Relaxed surfaces of Cs2RbMg3F9 (R-3m)

Miller indices refer to the conventional cell with roughly a = 6.2 Å, c = 22.4 Å. A slab's termination, or an adsorbate's site, needn't be the most stable one. Unless it was free, the lattice is the bulk crystal's, which may come from another functional.

A (10-11) slab (8 Cs, 36 F, 12 Mg and 4 Rb atoms), relaxed in r2SCAN+rVV10:
60
Lattice="6.0276 0 0 0 15.0354 0 0 0 26.5365" pbc="T T F"
F 3.014 0.337 8.454
Rb 0 14.983 8.497
Cs 3.014 3.101 9.164
Cs 0 10.542 9.173
F 3.014 10.267 9.475
F 0 2.629 9.577
F 1.255 5.492 9.731
F 4.773 5.492 9.731
F 1.695 13.021 9.66
F 4.332 13.021 9.66
Mg 3.014 14.532 10.152
Mg 0 6.897 10.345
Mg 3.014 11.883 10.594
Mg 0 4.29 10.658
F 1.427 8.153 10.707
F 4.6 8.153 10.707
F 1.481 0.561 10.89
F 4.546 0.561 10.89
Mg 3.014 9.25 11.216
Mg 0 1.733 11.454
F 1.716 10.777 11.638
F 4.312 10.777 11.638
F 1.298 3.242 11.727
F 4.729 3.242 11.727
F 3.014 13.442 11.846
F 0 5.877 11.973
Cs 3.014 5.745 12.172
Cs 0 13.242 12.259
F 3.014 8.704 13.151
Rb 0 8.837 13.24
Rb 3.014 1.097 13.296
F 0 1.23 13.385
Cs 3.014 11.728 14.278
Cs 0 4.189 14.365
F 3.014 4.057 14.564
F 0 11.528 14.69
F 1.716 6.692 14.809
F 4.312 6.692 14.809
F 1.298 14.193 14.899
F 4.73 14.193 14.899
Mg 3.014 8.201 15.083
Mg 0 0.684 15.32
F 1.533 9.373 15.646
F 4.495 9.373 15.646
F 1.587 1.782 15.829
F 4.441 1.782 15.829
Mg 3.014 5.644 15.879
Mg 0 13.086 15.942
Mg 3.014 3.037 16.191
Mg 0 10.438 16.385
F 1.759 4.443 16.806
F 4.269 4.443 16.806
F 1.319 11.948 16.876
F 4.709 11.948 16.876
F 3.014 7.305 16.96
F 0 14.702 17.061
Cs 0 6.833 17.372
Cs 3.014 14.427 17.363
Rb 3.014 9.987 18.039
F 0 9.597 18.083

A (10-11) slab (4 Cs, 18 F, 6 Mg and 2 Rb atoms), relaxed in r2SCAN+rVV10 with the first 14 atoms held:
30
Lattice="6.0276 0 0 -3.0138 7.5177 0 0 0 25.4585" pbc="T T F"
F 1.507 0.604 10.729
F 4.521 0.604 10.729
Mg 0 4.363 10.729
Mg 0 1.744 11.352
F -1.289 3.257 11.757
F 1.289 3.257 11.757
F 0 5.986 11.873
Cs 3.014 5.74 12.19
F 0 1.208 13.268
Rb 3.014 1.208 13.268
Cs 0 4.194 14.346
F 3.014 3.949 14.663
F -1.725 6.677 14.779
F 1.725 6.677 14.779
F 3.014 0.227 8.349
Rb 3.014 7.377 8.438
Cs 3.014 2.982 9.204
F 0 2.71 9.578
F -1.308 5.459 9.704
F 1.308 5.459 9.704
Mg 0 6.978 10.092
Mg 0 0.677 15.238
F 1.577 1.75 15.819
F 4.45 1.75 15.819
Mg 3.014 5.578 15.864
Mg 3.014 2.971 16.281
F -1.748 4.406 16.84
F 1.748 4.406 16.84
F 3.014 7.168 16.976
Cs 0 6.783 17.351

A (10-14) slab (6 Cs, 27 F, 9 Mg and 3 Rb atoms), relaxed in r2SCAN+rVV10 with the first 17 atoms held:
45
Lattice="6.0276 0 0 0 10.096 0 0 0 27.7241" pbc="T T F"
F 1.289 7.508 11.971
F 4.738 7.508 11.971
F 1.507 4.698 12.417
F 4.521 4.698 12.417
Mg 0 5.997 12.382
Mg 3.014 3.399 12.452
F 1.725 1.888 12.863
F 4.303 1.888 12.863
Cs 0 9.621 13.738
F 3.014 9.568 14.135
Mg 3.014 1.449 14.308
F 0 6.497 14.308
Rb 3.014 6.497 14.308
F 3.014 3.427 14.481
Cs 0 3.374 14.878
F 1.725 1.011 15.753
F 4.303 1.011 15.753
F 3.013 3.812 7.788
F 1.425 1.232 8.714
F 4.603 1.232 8.714
Mg 3.014 2.266 8.71
Mg 0 10.019 8.902
F 1.26 8.517 9.106
F 4.768 8.517 9.105
Cs 3.014 6.068 9.483
F 0 5.933 10.354
F 3.014 2.933 10.533
Mg 0 7.894 10.493
Rb 0 2.864 10.765
F 0 9.948 10.845
Cs 3.014 9.779 11.149
Mg 3.008 9.55 16.143
F 1.49 8.25 16.176
F 4.538 8.29 16.164
Mg 6.006 6.961 16.263
F 4.622 5.505 16.581
F 1.201 5.435 16.828
Cs 2.973 3.003 17.681
Rb 6.008 0.229 17.818
F 0.053 3.135 17.947
F 3.006 9.945 18.011
Mg 5.725 5.005 18.114
F 5.939 7.01 18.297
Cs 2.921 7.134 18.774
F 4.43 4.854 19.448

A (11-20) slab (8 Cs, 36 F, 12 Mg and 4 Rb atoms), relaxed in r2SCAN+rVV10:
60
Lattice="8.0993 0 0 3.6135 9.4272 0 0 0 28.4351" pbc="T T F"
F 8.323 4.856 8.441
F 3.432 4.638 8.505
F 6.747 2.177 8.657
Cs 4.144 2.021 9.504
Mg 9.882 4.696 9.551
Cs 7.605 7.349 9.591
F 1.257 2.8 9.703
Mg 7.455 3.574 9.708
F 10.543 6.634 9.708
Rb 8.041 0.173 9.803
F 5.879 4.796 9.937
Mg 4.19 5.685 9.941
F 8.458 4.886 10.976
F 3.208 4.516 11.079
F 4.756 7.11 11.122
F 2.549 0.095 11.31
F 9.184 9.349 11.335
F 7.056 2.449 11.386
Mg 4.056 0.012 12.616
F 7.132 7.523 12.604
Mg 5.244 8.267 12.65
Mg 6.478 1.179 12.735
F 4.592 1.911 12.662
Cs 1.645 2.734 12.722
Cs 10.046 6.697 12.737
F 3.614 9.418 12.686
Rb 5.982 4.708 12.786
F 2.553 0.098 13.913
F 9.15 9.309 13.934
F 4.732 7.036 14.125
F 6.975 2.323 14.31
F 3.294 4.596 14.501
F 8.409 4.811 14.522
Rb 3.739 9.421 15.649
Cs 4.189 1.983 15.698
F 5.857 4.705 15.749
Mg 4.235 5.892 15.7
Cs 7.502 7.447 15.713
F 1.275 2.81 15.831
Mg 7.487 3.554 15.785
Mg 1.813 4.725 15.819
F 10.448 6.624 15.773
F 4.813 7.162 17.049
F 3.328 4.635 17.1
F 8.406 4.809 17.125
F 6.999 2.396 17.313
F 9.065 9.229 17.356
F 2.602 0.172 17.459
F 8.122 0.082 18.498
Mg 6.432 0.971 18.494
Rb 5.798 4.886 18.632
F 4.687 1.921 18.727
F 7.113 7.514 18.732
Mg 5.212 8.288 18.727
Cs 1.748 2.635 18.844
Cs 10 6.735 18.931
Mg 7.639 9.41 18.885
F 4.504 6.891 19.778
F 9.288 9.351 19.93
F 2.467 0.142 19.994

A (01-12) slab (6 Cs, 27 F, 9 Mg and 3 Rb atoms), relaxed in r2SCAN+rVV10:
45
Lattice="6.0276 0 0 0 8.0993 0 0 0 30.5208" pbc="T T F"
Cs 5.983 3.8 8.407
F 4.702 1.012 8.495
F 3.04 3.355 8.593
Mg 3.294 1.604 9.549
Mg 2.967 4.104 10.428
F 1.661 5.563 10.368
F 4.282 5.57 10.382
F 1.737 2.478 10.514
Rb 0.015 8.02 10.612
F 2.984 0.037 10.65
F 4.349 2.685 10.752
Mg 2.992 6.463 11.67
F 2.954 4.588 12.376
Cs 6.009 4.228 12.546
F 1.486 6.959 12.909
F 4.498 6.952 12.903
F 5.995 1.255 13.349
Cs 2.975 1.675 13.266
Mg 6 7.47 14.105
F 1.256 3.311 15.154
F 4.705 3.315 15.155
Mg 5.991 1.807 15.26
Rb 2.985 5.856 15.26
F 6 5.856 15.26
F 1.256 0.303 15.367
F 4.705 0.298 15.365
Mg 6 4.242 16.416
F 5.995 2.359 17.171
Cs 2.975 1.938 17.255
F 1.486 4.754 17.612
F 4.498 4.761 17.618
Cs 6.009 7.485 17.975
F 2.954 7.125 18.145
Mg 2.992 5.25 18.85
F 4.349 0.928 19.769
F 2.984 3.577 19.871
Rb 0.015 3.693 19.909
F 1.737 1.136 20.007
F 4.282 6.143 20.138
Mg 2.967 7.609 20.092
F 1.661 6.15 20.152
Mg 3.294 2.01 20.971
F 3.04 0.258 21.928
F 4.702 2.601 22.026
Cs 5.983 7.913 22.114

A (10-14) slab (6 Cs, 27 F, 9 Mg and 3 Rb atoms), relaxed in r2SCAN+rVV10:
45
Lattice="6.0276 0 0 0 10.096 0 0 0 27.7241" pbc="T T F"
F 5.958 8.57 7.761
Mg 5.96 6.848 8.262
F 1.228 5.476 8.551
F 4.665 5.476 8.551
Cs 2.947 2.991 9.306
F 5.96 2.956 9.882
Mg 5.96 4.916 9.988
F 2.946 0.211 10.185
F 5.961 6.961 10.206
Rb 5.96 10.023 10.19
Cs 2.947 7.086 10.578
F 1.232 4.579 11.424
F 4.662 4.579 11.425
Mg 5.961 3.093 11.937
Mg 2.947 0.549 12.055
F 1.433 1.833 12.061
F 4.462 1.832 12.061
F 1.651 9.096 12.437
F 4.243 9.095 12.437
Cs 5.961 6.693 13.254
F 2.947 6.678 13.63
Rb 2.947 3.599 13.862
F 5.961 3.599 13.862
Mg 2.947 8.647 13.862
F 2.947 0.519 14.094
Cs 5.961 0.504 14.47
F 1.651 8.198 15.287
F 4.243 8.198 15.287
F 1.433 5.364 15.663
F 4.462 5.365 15.663
Mg 2.947 6.648 15.669
Mg 5.961 4.104 15.787
F 1.232 2.618 16.3
F 4.662 2.619 16.3
Cs 2.947 0.111 17.146
F 5.961 0.236 17.519
F 2.946 6.986 17.539
Rb 5.96 7.27 17.534
Mg 5.96 2.281 17.736
F 5.96 4.241 17.842
Cs 2.947 4.206 18.418
F 1.228 1.721 19.173
F 4.665 1.721 19.173
Mg 5.96 0.349 19.462
F 5.958 8.723 19.963

A (10-11) slab (12 Cs, 54 F, 18 Mg and 6 Rb atoms), relaxed in r2SCAN+rVV10 with the first 34 atoms held:
90
Lattice="6.0276 0 0 0 15.0354 0 0 0 31.6148" pbc="T T F"
F 0 1.208 13.268
Rb 3.014 1.208 13.268
Rb 0 8.726 13.268
F 3.014 8.726 13.268
Cs 0 4.194 14.346
Cs 3.014 11.712 14.346
F 3.014 3.949 14.663
F 0 11.466 14.663
F 1.725 6.677 14.779
F 4.303 6.677 14.779
F 1.289 14.195 14.779
F 4.738 14.195 14.779
Mg 0 0.672 15.184
Mg 3.014 8.19 15.184
F 1.507 1.812 15.807
F 4.521 1.812 15.807
Mg 3.014 5.571 15.807
F 1.507 9.33 15.807
F 4.521 9.33 15.807
Mg 0 13.089 15.807
Mg 3.014 2.953 16.43
Mg 0 10.47 16.43
F 1.725 4.465 16.836
F 4.303 4.465 16.836
F 1.289 11.983 16.836
F 4.738 11.983 16.836
F 3.014 7.194 16.952
F 0 14.711 16.952
Cs 0 6.948 17.268
Cs 3.014 14.465 17.268
Rb 0 2.416 18.347
F 3.014 2.416 18.347
F 0 9.934 18.347
Rb 3.014 9.934 18.347
F 3.014 0.291 8.406
Rb 0 14.931 8.452
Cs 3.014 3.072 9.13
Cs 0 10.505 9.214
F 0 2.635 9.52
F 3.014 10.221 9.525
F 1.697 12.979 9.645
F 4.33 12.979 9.645
F 1.256 5.503 9.721
F 4.771 5.503 9.721
Mg 3.014 14.503 10.118
Mg 0 6.892 10.365
Mg 0 4.285 10.621
Mg 3.014 11.858 10.614
F 1.485 0.554 10.818
F 4.543 0.554 10.818
F 1.432 8.128 10.784
F 4.595 8.128 10.784
Mg 3.014 9.24 11.298
Mg 0 1.719 11.368
F 1.3 3.231 11.677
F 4.727 3.231 11.677
F 1.718 10.762 11.679
F 4.31 10.762 11.679
F 3.014 13.435 11.828
F 0 5.847 11.97
Cs 3.014 5.706 12.181
Cs 0 13.221 12.203
Cs 3.014 5.437 19.434
Cs 0 12.957 19.412
F 0 5.296 19.644
F 3.014 12.743 19.787
F 1.718 0.381 19.936
F 4.31 0.381 19.936
F 1.3 7.912 19.938
F 4.727 7.912 19.938
Mg 0 9.423 20.247
Mg 3.014 1.902 20.317
F 1.432 3.014 20.83
F 4.595 3.014 20.83
F 1.485 10.588 20.797
F 4.543 10.588 20.797
Mg 0 6.857 20.994
Mg 3.014 14.319 21
Mg 0 4.25 21.25
Mg 3.014 11.675 21.497
F 1.256 5.64 21.894
F 4.771 5.64 21.894
F 1.697 13.199 21.97
F 4.33 13.199 21.97
F 3.014 0.921 22.09
F 0 8.507 22.095
Cs 0 0.637 22.401
Cs 3.014 8.07 22.485
F 3.014 10.851 23.209
Rb 0 11.247 23.162

A (11-26) slab (10 Cs, 45 F, 15 Mg and 5 Rb atoms), relaxed in r2SCAN+rVV10 with the first 30 atoms held:
75
Lattice="10.096 0 0 -3.5986 9.8002 0 0 0 28.844" pbc="T T F"
Mg 6.998 0.716 12.228
Cs -0.475 7.24 12.205
F 1.888 9.168 12.346
F 3.427 4.173 12.682
Mg 1.449 4.239 12.841
Rb 6.497 4.239 12.841
F 4.698 9.14 12.841
F -0.528 4.306 13.001
F -2.588 9.111 13.337
Cs 3.374 1.239 13.478
Mg 5.997 7.763 13.455
F 1.888 5.986 13.677
F 6.497 1.459 14.004
F 4.698 6.359 14.004
F 7.508 6.732 14.332
Cs -0.475 1.679 14.53
Mg 3.399 4.955 14.553
F 1.888 3.607 14.672
F -0.171 8.412 15.008
F 4.698 3.579 15.167
Mg -2.149 8.479 15.167
Rb 2.899 8.479 15.167
F 5.969 8.546 15.327
F 7.508 3.55 15.662
Mg 5.997 2.202 15.781
Cs -0.224 5.478 15.804
F 1.888 0.426 16.003
F 4.698 0.798 16.33
F 2.899 5.698 16.33
F 7.508 1.171 16.657
F 1.67 0.353 8.276
F 4.504 0.633 8.709
Cs 6.948 2.56 8.779
Mg -0.612 9.088 9.003
F 5.645 5.398 9.286
Cs 2.601 2.879 9.36
F -1.892 7.615 9.396
F -0.362 2.708 9.469
F 0.937 8.079 9.685
Mg 7.083 6.257 10.032
F 3.458 9.75 10.345
Mg 5.073 0.017 10.482
Rb 0.058 0.189 10.585
F 8.146 4.828 10.629
F 3.064 0.098 10.791
F 1.01 4.865 11.024
Cs 3.346 6.753 10.967
Mg -0.541 3.535 11.153
F 5.507 1.771 11.297
F 6.382 7.03 11.641
F 8.259 2.143 11.79
F 1.02 2.494 11.996
Cs 5.951 5.91 16.911
Mg -0.173 9.192 16.868
F -1.732 7.836 16.984
F -0.152 2.846 17.284
Rb 3.003 2.888 17.408
Mg 7.865 2.907 17.52
F 1.058 7.744 17.474
F 5.936 2.94 17.664
F 3.879 7.861 17.943
Mg 2.427 6.482 18.161
F -1.734 4.742 18.264
Cs 6.277 9.683 18.26
F 3.04 0.1 18.61
F 1.124 5.015 18.74
Mg -0.246 3.798 18.914
F 3.902 5.478 19.01
Cs 5.942 0.392 19.421
F 8.6 2.455 19.381
F 6.276 7.017 19.611
Rb -1.09 7.302 19.572
Mg 4.386 7.256 19.802
F 2.359 7.275 19.972
F 4.565 8.948 20.578

A (21-37) slab (14 Cs, 63 F, 21 Mg and 7 Rb atoms), relaxed in r2SCAN+rVV10 with the first 44 atoms held:
105
Lattice="11.7584 0 0 -0.9441 11.7205 0 0 0 29.006" pbc="T T F"
F 8.178 11.492 12.261
Rb 4.635 3.473 12.364
F 10.042 9.333 12.364
F 0.147 7.175 12.467
F 6.387 0.97 12.708
Mg 0.171 9.142 12.963
F 0.016 1.759 13.217
Cs 8.861 2.673 13.176
F 6.952 5.21 13.199
Cs 5.043 7.746 13.222
F 2.13 8.66 13.182
F 0.601 11.07 13.199
Mg 6.48 11.07 13.199
Mg 1.975 1.278 13.435
F 7.517 9.45 13.69
F 1.999 3.245 13.931
F 3.862 1.086 14.034
Rb 9.269 6.946 14.034
F 4.782 10.648 14.137
F 11.021 4.443 14.378
Mg 5.75 0.894 14.633
Cs 1.738 6.146 14.846
F 7.709 0.413 14.851
Mg 0.3 2.823 14.869
F 6.18 2.823 14.869
F 4.651 5.232 14.886
F -0.172 8.683 14.869
Cs 9.678 11.22 14.892
Mg 6.609 4.751 15.105
F 1.338 1.202 15.36
F 6.633 6.718 15.601
F 8.497 4.559 15.704
Rb 2.146 10.419 15.704
F 10.361 2.4 15.807
F 3.898 7.916 16.048
Mg 10.385 4.367 16.303
F 5.407 0.436 16.539
F 0.585 3.886 16.521
Mg 4.935 6.296 16.539
F 10.814 6.296 16.539
Cs 6.372 9.619 16.515
Cs 3.498 2.972 16.562
F 9.285 8.705 16.556
Mg -0.514 8.224 16.774
F 8.837 3.009 8.171
F 10.522 0.74 8.345
Mg 10.717 2.56 8.642
F 10.705 4.528 8.94
F 0.889 2.395 9.092
F 4.023 1.181 9.277
Rb 6.302 8.193 9.296
F 7.896 5.878 9.371
Cs 7.714 0.744 9.564
Cs 10.482 7.465 9.626
Mg 2.653 2.303 9.722
Mg 8.893 4.194 9.701
F 3.263 4.086 9.949
F 1.658 6.471 9.916
F 8.499 9.679 9.952
Mg 3.506 5.95 10.336
F 9.958 2.565 10.461
F 3.611 7.942 10.527
F 7.268 3.706 10.742
F 5.395 5.877 10.741
Rb 10.571 11.698 10.741
F 0.799 9.237 11.025
Mg 7.309 5.626 11.291
F 9.259 5.216 11.434
Cs 3.277 10.931 11.402
F 2.368 1.7 11.538
Mg 1.836 7.643 11.489
F 6.17 10.018 11.532
Cs 0.329 4.322 11.575
F 7.666 7.549 11.644
Mg 8.159 9.474 11.805
F 2.857 6.005 12.143
F 5.994 4.678 17.06
Rb 7.758 2.165 17.228
F 1.371 8.048 17.285
F 3.252 5.844 17.446
F -0.522 10.198 17.393
F 8.479 11.337 17.733
Mg 3.267 7.908 17.972
F 9.948 4.013 18.133
F 3.665 9.837 18.13
F 3.032 0.487 18.153
F 5.236 7.311 18.183
Cs 8.19 6.355 18.258
Mg 9.601 9.685 18.301
Cs 0.103 1.465 18.371
Mg 4.989 0.033 18.501
F 10.625 8.082 18.727
Rb 0.788 5.515 18.817
F 4.975 2.034 18.995
F 5.981 11.654 19.042
F 7.82 9.128 19.058
Mg 7.645 10.959 19.427
F 2.5 3.259 19.473
F 2.702 7.363 19.71
Mg 3.201 1.505 19.84
Cs 4.602 5.056 19.937
F 9.458 10.847 19.989
Cs 1.1 9.85 20.13
F 3.379 11.705 20.354
F 1.672 0.908 20.725

A (11-26) slab (10 Cs, 45 F, 15 Mg and 5 Rb atoms), relaxed in r2SCAN+rVV10 with the first 27 atoms held:
75
Lattice="10.096 0 0 -3.5986 9.8002 0 0 0 27.6726" pbc="T T F"
F 8.385 2.286 11.851
F 6.326 7.091 12.187
F 1.1 2.257 12.346
Rb -0.7 7.157 12.346
Mg 4.348 7.157 12.346
F 2.37 7.224 12.506
F 3.91 2.229 12.841
Mg 2.398 0.881 12.96
Cs 6.273 4.157 12.983
F 4.787 8.904 13.182
F -0.7 4.377 13.509
F -2.499 9.277 13.509
F 0.311 9.65 13.836
Cs 2.424 4.597 14.035
Mg 6.298 7.873 14.058
F 4.787 6.526 14.177
F 6.326 1.53 14.512
Mg 4.348 1.597 14.672
Rb 9.396 1.597 14.672
F 7.597 6.497 14.672
F 2.37 1.663 14.831
F 0.311 6.468 15.167
Mg -1.2 5.12 15.286
Cs 2.674 8.396 15.309
F 4.787 3.344 15.507
F 7.597 3.716 15.835
F 5.798 8.616 15.835
F 7.222 3.256 8.078
Cs -0.094 5.464 8.317
Mg 6.108 1.765 8.584
F 4.778 0.498 8.667
F 2.124 0.722 8.731
F 2.687 5.528 8.988
F 7.668 1.043 9.313
Cs 5.916 5.951 9.297
F -1.59 7.738 9.28
Mg -0.342 9.194 9.436
F -0.158 2.923 9.849
Mg 7.995 2.874 9.981
F 1.008 7.806 10.022
Rb 2.846 2.964 10.135
F 5.913 2.836 10.168
F 3.949 7.766 10.525
Cs 6.431 9.691 10.473
Mg 2.372 6.474 10.612
F 8.296 4.646 10.747
F 2.914 0.06 11.26
F 1.026 5.079 11.252
F 3.933 5.406 11.521
Mg -0.219 3.638 11.739
Cs 6.032 0.27 11.765
F 0.286 4.095 16.231
Cs -1.189 8.814 16.34
Mg 6.339 2.303 16.354
F 4.775 0.947 16.494
F 2.666 5.802 16.716
F 7.672 0.945 16.958
Mg 0.679 5.868 17.047
Rb 5.839 5.776 17.087
F -1.28 5.902 17.155
F 0.389 0.906 17.541
Mg 5.288 9.367 17.623
Cs 2.934 3.006 17.876
F 1.201 7.619 17.898
F 6.033 2.9 18.13
F 3.854 8.153 18.149
F 6.762 8.243 18.432
Mg 2.789 6.546 18.507
Cs 8.845 3.345 18.743
F 1.249 5.261 18.821
Rb 5.448 0.304 19.064
Mg 0.795 0.061 19.234
F 4.105 5.476 19.206
F 9.062 0.419 19.584
F 2.532 0.486 19.608

A (11-23) slab (8 Cs, 36 F, 12 Mg and 4 Rb atoms), relaxed in r2SCAN+rVV10 with the first 24 atoms held:
60
Lattice="8.0993 0 0 2.2429 10.1963 0 0 0 28.1245" pbc="T T F"
F 3.313 2.072 11.977
F 8.4 1.973 12.168
Cs 1.65 6.763 12.288
Mg 1.807 3.166 12.669
F 5.856 3.166 12.669
F 6.978 8.264 12.669
Cs 4.206 9.764 13.05
F 3.313 4.359 13.17
F 8.4 4.259 13.361
Mg 4.237 2.631 13.695
F 9.359 9.393 13.763
F 4.735 0.74 14.062
Rb 5.856 5.838 14.062
F 2.353 2.283 14.362
Mg 7.476 9.045 14.43
F 3.313 7.417 14.764
F 8.4 7.318 14.955
Cs 7.507 1.912 15.074
F 4.735 3.412 15.455
F 5.856 8.511 15.455
Mg 9.906 8.511 15.455
Cs 1.963 4.913 15.837
F 3.313 9.704 15.956
F 8.4 9.604 16.147
F 3.011 8.974 8.138
F 5.561 6.976 9.146
Mg 9.668 8.261 9.137
Cs 1.355 1.529 9.43
F 2.618 6.742 9.394
Mg 4.1 8.084 9.685
F 8.014 8.179 9.927
F 6.826 2.853 10.053
Cs 4.334 4.444 10.17
F 5.468 9.326 10.295
F 2.499 9.134 10.576
Mg 6.417 7.508 10.868
F 1.303 4.024 10.977
Rb 5.889 0.559 11.425
F 6.93 5.651 11.362
F 4.537 7.215 11.48
Mg 7.472 3.751 11.618
Mg 4.254 7.953 16.433
F 7.154 4.598 16.655
F 4.738 6.047 16.75
Rb 3.678 0.941 16.899
Mg 5.273 4.175 17.208
F 2.327 7.64 17.172
F 0.957 2.638 17.468
F 6.176 2.497 17.815
Cs 7.478 7.284 17.902
F 3.585 3.801 18.144
F 4.831 8.503 18.161
Mg 7.6 3.725 18.443
Cs 0.154 0.109 18.788
F 1.159 4.888 18.851
Mg 2.016 3.064 19.031
F 6.087 4.879 18.96
Rb 3.668 6.3 19.332
F 2.715 1.396 19.41
F 8.387 2.782 19.951
